Relaxed surfaces of NiWO4 (P2/c)

Miller indices refer to the conventional cell with roughly a = 4.6 Å, b = 5.7 Å, c = 4.9 Å, beta = 90.0°. A slab's termination, or an adsorbate's site, needn't be the most stable one. Unless it was free, the lattice is the bulk crystal's, which may come from another functional.

A (010) slab with NH3 added as an adsorbate (H3NNi8O32W8, net moment 2 μB), relaxed in r2SCAN with the first 30 atoms held:
52
Lattice="4.9005 0 0 -0.0272 9.16 0 0 0 24.6796" pbc="T T F"
O 4.558 1.164 6.119
O 2.779 3.416 6.119
O 4.544 5.744 6.119
O 2.766 7.996 6.119
Ni 1.225 0 6.504
Ni 1.212 4.58 6.504
W 3.669 2.29 7.179
W 3.655 6.87 7.179
O 2.132 1.252 7.655
O 0.304 3.328 7.655
O 2.119 5.832 7.655
O 0.291 7.908 7.655
O 4.568 1.288 8.867
O 2.769 3.292 8.867
O 4.555 5.868 8.867
O 2.756 7.872 8.867
W 1.218 2.29 9.295
W 1.205 6.87 9.295
Ni 3.675 0 10.19
Ni 3.662 4.58 10.19
O 1.98 1.102 10.411
O 0.457 3.478 10.411
O 1.966 5.682 10.411
O 0.443 8.058 10.411
O 4.43 1.102 11.768
O 2.907 3.478 11.768
O 4.417 5.682 11.768
O 2.893 8.058 11.768
Ni 1.225 0 11.99
Ni 1.212 4.58 11.99
W 3.65 2.275 12.879
W 3.67 6.874 12.899
O 2.087 1.279 13.305
O 0.291 3.314 13.278
O 2.141 5.819 13.266
O 0.239 7.981 13.506
O 4.663 5.748 14.448
O 4.504 1.332 14.481
O 2.764 3.297 14.543
O 2.781 7.758 14.588
W 1.191 2.325 14.967
W 1.367 6.618 15.056
Ni 4.508 8.847 15.358
Ni 3.779 4.516 15.643
O 1.71 1.144 16.133
O 0.367 3.458 16.081
O 2.231 5.494 16.1
O 0.502 7.501 16.335
N 4.036 0.368 17.128
H 3.059 0.666 17.094
H 4.638 1.148 17.366
H 4.155 8.788 17.802

A (010) slab with NH3 added as an adsorbate (H3NNi8O32W8, net moment 2 μB), relaxed in r2SCAN with the first 30 atoms held:
52
Lattice="4.9005 0 0 -0.0272 9.16 0 0 0 24.6796" pbc="T T F"
O 4.558 1.164 6.119
O 2.779 3.416 6.119
O 4.544 5.744 6.119
O 2.766 7.996 6.119
Ni 1.225 0 6.504
Ni 1.212 4.58 6.504
W 3.669 2.29 7.179
W 3.655 6.87 7.179
O 2.132 1.252 7.655
O 0.304 3.328 7.655
O 2.119 5.832 7.655
O 0.291 7.908 7.655
O 4.568 1.288 8.867
O 2.769 3.292 8.867
O 4.555 5.868 8.867
O 2.756 7.872 8.867
W 1.218 2.29 9.295
W 1.205 6.87 9.295
Ni 3.675 0 10.19
Ni 3.662 4.58 10.19
O 1.98 1.102 10.411
O 0.457 3.478 10.411
O 1.966 5.682 10.411
O 0.443 8.058 10.411
O 4.43 1.102 11.768
O 2.907 3.478 11.768
O 4.417 5.682 11.768
O 2.893 8.058 11.768
Ni 1.225 0 11.99
Ni 1.212 4.58 11.99
W 3.61 2.242 12.883
W 3.719 6.913 12.883
O 2.043 1.268 13.283
O 0.371 7.893 13.306
O 0.22 3.326 13.354
O 2.209 5.854 13.368
O 4.504 1.217 14.485
O 2.633 3.225 14.52
O 4.694 5.893 14.492
O 2.814 7.948 14.556
W 1.097 2.23 15.001
W 1.3 6.891 15.043
Ni 3.657 4.572 15.324
Ni 3.59 9.097 15.903
O 1.96 1.078 16.063
O 0.208 3.357 16.089
O 2.182 5.743 16.087
O 0.339 7.952 16.104
H 4.223 1.869 17.397
N 4.252 0.859 17.526
H 0.321 0.585 17.651
H 3.713 0.614 18.348

A (010) slab with NH3 added as an adsorbate (H3NNi8O32W8, net moment 2 μB), relaxed in HSE06+D4 with the first 30 atoms held:
52
Lattice="4.9005 0 0 -0.0272 9.16 0 0 0 24.6796" pbc="T T F"
O 4.558 1.164 6.119
O 2.779 3.416 6.119
O 4.544 5.744 6.119
O 2.766 7.996 6.119
Ni 1.225 0 6.504
Ni 1.212 4.58 6.504
W 3.669 2.29 7.179
W 3.655 6.87 7.179
O 2.132 1.252 7.655
O 0.304 3.328 7.655
O 2.119 5.832 7.655
O 0.291 7.908 7.655
O 4.568 1.288 8.867
O 2.769 3.292 8.867
O 4.555 5.868 8.867
O 2.756 7.872 8.867
W 1.218 2.29 9.295
W 1.205 6.87 9.295
Ni 3.675 0 10.19
Ni 3.662 4.58 10.19
O 1.98 1.102 10.411
O 0.457 3.478 10.411
O 1.966 5.682 10.411
O 0.443 8.058 10.411
O 4.43 1.102 11.768
O 2.907 3.478 11.768
O 4.417 5.682 11.768
O 2.893 8.058 11.768
Ni 1.225 0 11.99
Ni 1.212 4.58 11.99
W 3.653 2.273 12.86
W 3.672 6.879 12.865
O 2.106 1.301 13.297
O 0.279 3.297 13.309
O 2.138 5.881 13.307
O 0.308 7.867 13.306
O 4.559 1.261 14.491
O 2.704 3.304 14.529
O 4.599 5.835 14.487
O 2.751 7.918 14.541
W 1.16 2.28 14.974
W 1.232 6.866 14.985
Ni 3.652 4.584 15.594
Ni 3.6 9.132 15.827
O 1.975 1.13 16.046
O 0.287 3.379 16.084
O 2.09 5.739 16.054
O 0.324 7.918 16.069
H 4.319 1.87 17.368
N 4.297 0.862 17.49
H 0.352 0.546 17.611
H 3.753 0.64 18.313
